Relaxed crystal structures

YNiBO4 (P-3m1), relaxed in r2SCAN+U:
{"group": "P-3m1", "cell": {"a": 5.076, "c": 6.214}, "sites": [["Y", "2d", "1/3", "2/3", 0.1666], ["Ni", "1a", 0, 0, 0], ["Ni", "1b", 0, 0, 0.5], ["B", "2d", "1/3", "2/3", 0.7054], ["O", "2d", "1/3", "2/3", 0.4837], ["O", "6i", 0.1755, 0.8245, 0.7944]]}

YNiBO4 (Pnma), relaxed in r2SCAN+U:
{"group": "Pnma", "cell": {"a": 10.265, "b": 6.341, "c": 4.545}, "sites": [["Ni", "4a", 0, 0, 0], ["Y", "4c", 0.2807, 0.25, 0.9489], ["B", "4c", 0.0837, 0.25, 0.4046], ["O", "4c", 0.0772, 0.25, 0.722], ["O", "4c", 0.4528, 0.25, 0.2434], ["O", "8d", 0.155, 0.0623, 0.2803]]}

YNiBO4 (Pnma), relaxed in r2SCAN+U:
{"group": "Pnma", "cell": {"a": 9.752, "b": 3.387, "c": 9.473}, "sites": [["Ni", "4c", 0.1067, 0.25, 0.5608], ["Y", "4c", 0.0956, 0.25, 0.1766], ["B", "4c", 0.1876, 0.25, 0.8725], ["O", "4c", 0.0453, 0.25, 0.8848], ["O", "4c", 0.2486, 0.25, 0.7408], ["O", "4c", 0.2595, 0.25, 0.9954], ["O", "4c", 0.0049, 0.25, 0.3786]]}

YNiBO4 (Pnma), relaxed in r2SCAN+U:
{"group": "Pnma", "cell": {"a": 8.444, "b": 6.561, "c": 4.917}, "sites": [["Ni", "4a", 0, 0, 0], ["Y", "4c", 0.3569, 0.25, 0.9871], ["B", "4c", 0.1808, 0.25, 0.4714], ["O", "4c", 0.1189, 0.25, 0.7579], ["O", "4c", 0.3562, 0.25, 0.4579], ["O", "8d", 0.1241, 0.0696, 0.3291]]}

YNiBO4 (P1), relaxed in r2SCAN+U:
{"group": "P1", "cell": {"a": 5.024, "b": 5.028, "c": 21.542, "alpha": 87.72, "beta": 94.47, "gamma": 119.99}, "sites": [["Y", "1a", 0.3549, 0.6667, 0.0668], ["Y", "1a", 0.7302, 0.3329, 0.193], ["Y", "1a", 0.1059, -0.0007, 0.3202], ["Y", "1a", 0.4816, 0.6655, 0.4475], ["Y", "1a", 0.857, 0.3318, 0.5737], ["Y", "1a", 0.2342, -0.0032, 0.7094], ["Ni", "1a", 0.9064, 0.3329, 0.7183], ["Ni", "1a", 0.6128, 0.005, 0.8306], ["Ni", "1a", 0.2881, 0.3377, 0.8304], ["Ni", "1a", 0.9277, 0.6565, 0.8306], ["Ni", "1a", 0.9813, 0.0011, 0.9427], ["Ni", "1a", 0.3095, 0.6674, 0.9351], ["B", "1a", 0.6642, 0.3334, -0.0039], ["B", "1a", 0.043, -0.0003, 0.1313], ["B", "1a", 0.4188, 0.6661, 0.2591], ["B", "1a", 0.7946, 0.3323, 0.3864], ["B", "1a", 0.1703, -0.0013, 0.5139], ["B", "1a", 0.5481, 0.6651, 0.6472], ["O", "1a", 0.3972, 0.3528, -0.0009], ["O", "1a", 0.6455, 0.046, -0.001], ["O", "1a", 0.9526, 0.6013, -0.0008], ["O", "1a", 0.3178, -0.0004, 0.1319], ["O", "1a", 0.0432, 0.2742, 0.1319], ["O", "1a", 0.7686, 0.7253, 0.1319], ["O", "1a", 0.142, 0.6619, 0.2595], ["O", "1a", 0.4231, 0.3935, 0.2595], ["O", "1a", 0.6916, 0.9429, 0.2595], ["O", "1a", 0.0666, 0.3263, 0.3869], ["O", "1a", 0.8008, 0.6099, 0.3869], ["O", "1a", 0.5171, 0.0607, 0.3869], ["O", "1a", 0.8902, -0.0132, 0.5145], ["O", "1a", 0.1824, 0.7304, 0.5145], ["O", "1a", 0.4389, 0.2789, 0.5145], ["O", "1a", 0.7979, 0.6188, 0.6461], ["O", "1a", 0.5937, 0.9611, 0.6458], ["O", "1a", 0.2516, 0.415, 0.646], ["O", "1a", 0.9309, 0.018, 0.7702], ["O", "1a", 0.238, 0.6551, 0.7707], ["O", "1a", 0.5996, 0.3257, 0.7705], ["O", "1a", 0.2693, -0.0189, 0.8831], ["O", "1a", 0.6315, 0.6889, 0.8843], ["O", "1a", 0.9792, 0.3283, 0.8842]]}

YNiBO4 (P21/c), relaxed in r2SCAN+U:
{"group": "P2_1/c", "cell": {"a": 6.662, "b": 9.45, "c": 9.902, "beta": 87.87}, "sites": [["Y", "4e", 0.1221, 0.5919, 0.1115], ["Ni", "4e", 0.618, 0.5636, 0.1106], ["Ni", "4e", 0.1244, 0.1954, 0.0943], ["Y", "4e", 0.6078, 0.1681, 0.0917], ["B", "4e", 0.117, 0.8795, 0.1815], ["B", "4e", 0.6374, 0.8721, 0.1795], ["O", "4e", 0.1131, 0.839, 0.047], ["O", "4e", 0.6491, 0.8921, 0.0398], ["O", "4e", 0.1305, 0.7691, 0.2753], ["O", "4e", 0.6321, 0.7416, 0.24], ["O", "4e", 0.113, 0.0176, 0.2191], ["O", "4e", 0.6242, 0.9961, 0.2536], ["O", "4e", 0.143, 0.3832, 0.0104], ["O", "4e", 0.6005, 0.3765, 0.0118]]}

YNiBO4 (Pnma), relaxed in r2SCAN+U:
{"group": "Pnma", "cell": {"a": 9.639, "b": 3.463, "c": 9.51}, "sites": [["Y", "4c", 0.1219, 0.25, 0.5951], ["Ni", "4c", 0.0934, 0.25, 0.2012], ["B", "4c", 0.1732, 0.25, 0.8844], ["O", "4c", 0.0367, 0.25, 0.8418], ["O", "4c", 0.2736, 0.25, 0.778], ["O", "4c", 0.2148, 0.25, 0.0237], ["O", "4c", 0.0112, 0.25, 0.3876]]}

YNiBO4 (P21/m), relaxed in r2SCAN+U:
{"group": "P2_1/m", "cell": {"a": 5.081, "b": 6.579, "c": 4.409, "beta": 76.29}, "sites": [["Ni", "2a", 0, 0, 0], ["Y", "2e", 0.5627, 0.25, 0.7805], ["B", "2e", 0.1437, 0.25, 0.3698], ["O", "2e", 0.13, 0.25, 0.7028], ["O", "2e", 0.8671, 0.25, 0.2968], ["O", "4f", 0.296, 0.0716, 0.2151]]}
